Relaxed surfaces of TeW3Mg4O16 (P2)

Miller indices refer to the conventional cell with roughly a = 4.7 Å, b = 5.7 Å, c = 9.9 Å, beta = 91.3°. A slab's termination, or an adsorbate's site, needn't be the most stable one. Unless it was free, the lattice is the bulk crystal's, which may come from another functional.

A (010) slab (8 Mg, 32 O, 2 Te and 6 W atoms), relaxed in r2SCAN with the first 24 atoms held:
48
Lattice="4.6862 0 0 0.1853 9.8994 0 0 0 24.7025" pbc="T T F"
O 1.047 1.588 10.123
O 3.742 3.434 10.117
O 1.13 6.465 10.117
O 3.825 8.312 10.123
Te 0 0 10.444
W 0.093 4.95 10.572
Mg 2.432 2.448 11.358
Mg 2.439 7.451 11.358
O 3.513 0.773 11.657
O 1.288 4.195 11.665
O 3.584 5.704 11.665
O 1.359 9.126 11.657
O 1.26 1.75 13.038
O 3.611 8.15 13.038
O 3.542 3.218 13.061
O 1.33 6.682 13.061
Mg 2.343 0 13.199
Mg 2.436 4.95 13.306
W 0.088 2.502 14.144
W 4.784 7.398 14.144
O 3.704 0.913 14.588
O 1.103 4.021 14.568
O 3.768 5.879 14.568
O 1.168 8.987 14.588
O 1.164 1.592 7.355
O 3.605 3.342 7.37
O 1.267 6.557 7.37
O 3.708 8.308 7.355
Mg 2.343 0 7.876
Mg 2.436 4.95 7.871
W 0.079 2.503 8.431
W 4.793 7.396 8.431
O 3.691 0.937 8.916
O 1.121 3.984 8.886
O 3.751 5.916 8.886
O 1.181 8.962 8.916
O 1.063 1.569 15.756
O 3.724 3.46 15.77
O 1.148 6.439 15.77
O 3.808 8.331 15.756
Te 0 0 16.171
W 0.093 4.95 16.308
Mg 2.439 2.423 16.844
Mg 2.433 7.476 16.844
O 3.577 0.885 17.335
O 1.214 4.059 17.346
O 3.657 5.84 17.346
O 1.294 9.014 17.335

A (001) slab (16 Mg, 64 O, 4 Te and 12 W atoms), relaxed in r2SCAN:
96
Lattice="4.6862 0 0 0 11.3353 0 0 0 34.5388" pbc="T T F"
Te 4.597 1.394 7.756
O 1.555 2.267 8.049
O 0.995 6.866 8.043
O 0.767 11.011 8.171
O 0.807 5.49 8.314
Mg 2.227 4.162 8.37
O 3.9 3.273 8.845
O 3.513 9.07 9.042
O 3.547 0.689 9.179
O 3.173 5.753 9.192
Mg 2.192 7.507 9.558
W 4.561 10.259 9.755
W 4.563 4.809 9.898
Mg 2.245 1.865 10
O 1.382 3.672 10.356
O 1.197 9.219 10.4
O 0.848 6.318 10.74
O 0.963 0.603 10.81
O 3.627 10.634 11.348
O 3.338 7.753 11.528
O 3.432 2.145 11.61
O 3.736 4.927 11.577
Mg 2.219 9.429 12.22
W 4.626 1.012 12.318
Mg 2.242 3.78 12.328
W 4.52 6.721 12.35
O 1.072 7.817 13.035
O 1.118 2.14 13.058
O 0.918 10.693 13.23
O 0.966 5.072 13.301
O 3.559 0.568 13.829
O 3.545 6.283 13.87
O 3.341 9.19 14.01
O 3.38 3.549 14.07
W 4.56 10.268 14.747
Mg 2.267 1.823 14.82
W 4.628 4.611 14.791
Mg 2.207 7.513 14.816
O 1.094 3.488 15.539
O 1.058 9.165 15.5
O 0.874 0.584 15.666
O 0.854 6.26 15.703
O 3.519 10.718 16.335
O 3.528 5.044 16.377
O 3.346 2.121 16.494
O 3.308 7.787 16.492
Te 4.527 0.909 17.255
Mg 2.181 3.66 17.284
Te 4.475 6.576 17.284
Mg 2.135 9.328 17.255
O 1.007 2.119 18.047
O 0.969 7.789 18.045
O 0.796 5.05 18.204
O 0.788 10.712 18.162
O 3.462 0.592 18.836
O 3.442 6.252 18.873
O 3.258 3.498 19.038
O 3.221 9.155 19
Mg 2.108 1.845 19.723
Mg 2.048 7.49 19.719
W 4.374 10.278 19.748
W 4.441 4.6 19.792
O 0.974 3.522 20.529
O 0.935 9.216 20.469
O 0.771 0.615 20.668
O 0.757 6.236 20.71
O 3.35 10.74 21.237
O 3.397 5.026 21.309
O 3.243 2.15 21.504
O 3.198 7.807 21.481
W 4.481 1.053 22.188
W 4.376 6.68 22.221
Mg 2.074 9.448 22.211
Mg 2.097 3.761 22.319
O 0.883 7.813 22.929
O 0.978 2.085 23.01
O 0.58 10.594 22.962
O 0.689 4.967 23.191
O 3.352 6.271 23.729
O 3.468 0.65 23.799
O 3.118 3.552 24.139
O 2.933 9.34 24.183
Mg 2.07 7.533 24.538
W 4.439 10.476 24.641
W 4.441 4.592 24.784
Mg 2.124 1.84 24.98
O 1.142 0.085 25.347
O 0.768 6.357 25.359
O 0.802 3.402 25.497
O 0.416 8.941 25.693
Mg 2.089 9.829 26.169
O 3.509 11.158 26.224
O 3.549 5.344 26.368
O 3.321 1.198 26.496
O 2.761 7.935 26.49
Te 4.405 7.062 26.783

A (11-2) slab (16 Mg, 64 O, 4 Te and 12 W atoms), relaxed in r2SCAN with the first 44 atoms held:
96
Lattice="7.3541 0 0 1.4998 12.1708 0 0 0 27.4843" pbc="T T F"
O 3.277 3.06 11.304
O 7.67 9.164 11.302
O 0.525 4.262 11.545
O 4.956 10.352 11.582
Mg 1.34 2.413 11.968
Te 5.078 2.442 12.009
Mg 5.849 8.538 12.023
W 2.249 8.575 12.075
O 1.905 0.445 12.223
O 6.365 6.543 12.211
O 3.853 7.831 12.331
O 6.76 1.737 12.352
W 7.985 5.81 12.416
Mg 4.346 5.783 12.472
W 5.005 11.888 12.499
Mg 8.718 11.95 12.494
O 5.265 4.047 12.923
O 2.33 10.13 12.952
O 2.511 5.246 13.2
O 6.927 11.275 13.245
O 4.163 1.502 13.422
O 1.237 7.639 13.371
O 1.543 2.796 14.072
O 5.972 8.848 14.053
O 7.645 5.161 14.242
O 4.684 11.265 14.239
O 0.47 0.282 14.52
O 4.893 6.363 14.483
Te 2.091 4.543 14.946
Mg 5.708 4.514 14.906
Mg 2.863 10.639 14.961
W 6.617 10.676 15.013
O 3.379 8.644 15.148
O 6.273 2.546 15.161
O 3.774 3.838 15.289
O 8.221 9.932 15.269
W 0.519 1.819 15.437
Mg 4.232 1.881 15.431
Mg 1.36 7.884 15.409
W 4.999 7.911 15.354
O 5.198 0.06 15.89
O 2.279 6.148 15.861
O 6.879 7.347 16.138
O 2.441 1.205 16.183
O 4.163 7.005 7.88
O 6.451 0.934 8.314
O 4.653 4.51 8.276
O 1.674 10.678 8.288
O 3.567 2.066 8.584
O 8.032 8.166 8.633
Mg 4.55 0.394 9.083
O 1.964 4.425 9.092
O 6.835 5.685 9.05
Mg 1.355 6.362 9.147
O 6.379 10.497 9.139
O 3.873 11.804 9.113
Te 0.593 0.265 9.171
W 5.132 6.433 9.196
W 3.598 3.614 9.396
W 7.987 9.694 9.502
Mg 7.334 3.708 9.603
Mg 4.409 9.866 9.677
O 0.972 1.935 9.932
O 5.367 8.038 10.025
O 5.505 3.128 10.263
O 2.586 9.143 10.288
O 4.11 5.599 10.467
O 8.633 11.516 10.58
O 4.535 0.677 11.124
O 1.592 6.737 11.099
O 1.178 3.627 16.349
O 5.618 9.752 16.31
O 6.01 4.856 17.005
O 3.076 10.92 16.953
O 4.624 7.273 17.146
O 0.162 1.254 17.173
O 4.835 2.436 17.408
O 1.857 8.475 17.365
Mg 5.666 0.598 17.846
Mg 2.699 6.654 17.764
Te 6.478 6.665 17.925
W 2.142 0.671 18.027
W 2.051 10.06 18.238
Mg 1.404 4.037 18.27
O 0.828 5.956 18.327
Mg 5.893 10.023 18.305
W 4.877 3.99 18.403
O 3.216 4.752 18.396
O 7.71 10.819 18.364
O 5.26 12.045 18.373
O 2.117 2.254 18.802
O 6.549 8.268 18.806
O 2.558 11.957 19.138
O 5.574 5.697 19.244
O 2.977 9.459 19.565
O 5.368 3.22 19.854

A (11-1) slab (16 Mg, 64 O, 4 Te and 12 W atoms), relaxed in r2SCAN with the first 48 atoms held:
96
Lattice="7.3541 0 0 -2.8681 10.4895 0 0 0 29.6261" pbc="T T F"
O 1.237 5.996 11.736
O 0.291 3.373 11.878
O 6.273 0.605 12.028
O 2.33 8.504 12.031
W -2.349 10.319 12.089
Mg 1.364 10.38 12.101
Mg 5.708 2.566 12.334
Te 2.091 2.583 12.381
O 4.893 4.459 12.446
O 3.774 1.81 12.513
O -0.427 9.521 12.633
O -1.382 6.965 12.729
O 1.177 1.284 13.475
O 4.684 9.234 13.585
O 2.279 3.867 13.708
W 4.999 5.701 13.715
O 3.379 6.463 13.723
Mg 1.36 5.66 13.761
Mg 2.863 8.43 14.102
O 0.867 7.665 14.2
W -0.737 8.452 14.162
O 1.97 10.295 14.187
O -0.475 4.941 14.31
O 5.911 2.344 14.461
O -1.749 7.19 15.144
O 4.659 4.568 15.286
O 3.287 1.799 15.436
O -0.657 9.698 15.439
W 4.887 1.024 15.497
Mg 1.246 1.085 15.509
Mg 2.722 3.76 15.742
Te -0.895 3.777 15.789
O 0.788 3.004 15.921
O 1.907 5.654 15.854
O 6.809 0.226 16.041
O 2.986 8.159 16.137
O 5.545 2.478 16.883
O 1.698 10.428 16.993
O -0.708 5.061 17.117
W 2.013 6.895 17.124
O 0.393 7.657 17.132
Mg -1.626 6.854 17.169
Mg -0.123 9.625 17.51
O 1.852 1 17.595
O -2.119 8.86 17.608
W 3.631 9.646 17.571
O 3.893 6.135 17.718
O 2.925 3.539 17.869
O 0.351 7.915 7.263
O 1.568 10.381 7.679
O 3.354 2.211 8.388
W 0.538 9.046 8.513
O -1.129 9.892 8.518
O 6.634 0.84 8.764
Mg 4.208 9.435 8.908
Te 4.834 1.336 9.045
Mg 1.51 1.472 8.994
O 0.612 3.249 9.014
O 2.517 8.361 9.155
O 1.658 5.73 9.357
O 0.285 7.963 10.092
O 4.085 0.061 10.16
O 5.272 2.706 10.236
W 0.641 4.507 10.23
O -1.019 5.288 10.178
Mg 4.361 4.493 10.479
O 3.869 6.531 10.647
W 2.197 7.263 10.716
O -2.412 9.096 10.745
Mg -1.433 7.202 10.799
O 2.532 3.728 10.894
O 1.525 1.134 11.036
O 2.648 8.387 18.566
O 1.636 5.773 18.654
Mg 5.546 2.275 18.844
O 6.592 0.383 18.882
W 1.91 2.19 19.01
O 0.243 2.917 18.962
Mg -0.276 4.921 19.047
Te 3.465 4.936 19.227
O -1.018 6.785 19.285
O 5.177 4.158 19.394
O 0.056 9.325 19.422
O 3.859 1.43 19.513
O 2.477 3.65 20.232
O 1.585 1.083 20.475
W -0.665 8.087 20.493
O 3.574 6.172 20.553
Mg 2.725 7.91 20.648
Mg 4.428 10.424 20.777
O 4.924 8.551 20.925
O 2.453 9.991 21.118
W 3.686 0.397 21.15
O 0.74 7.339 21.289
O -0.253 9.655 21.927
O 3.939 1.577 22.342
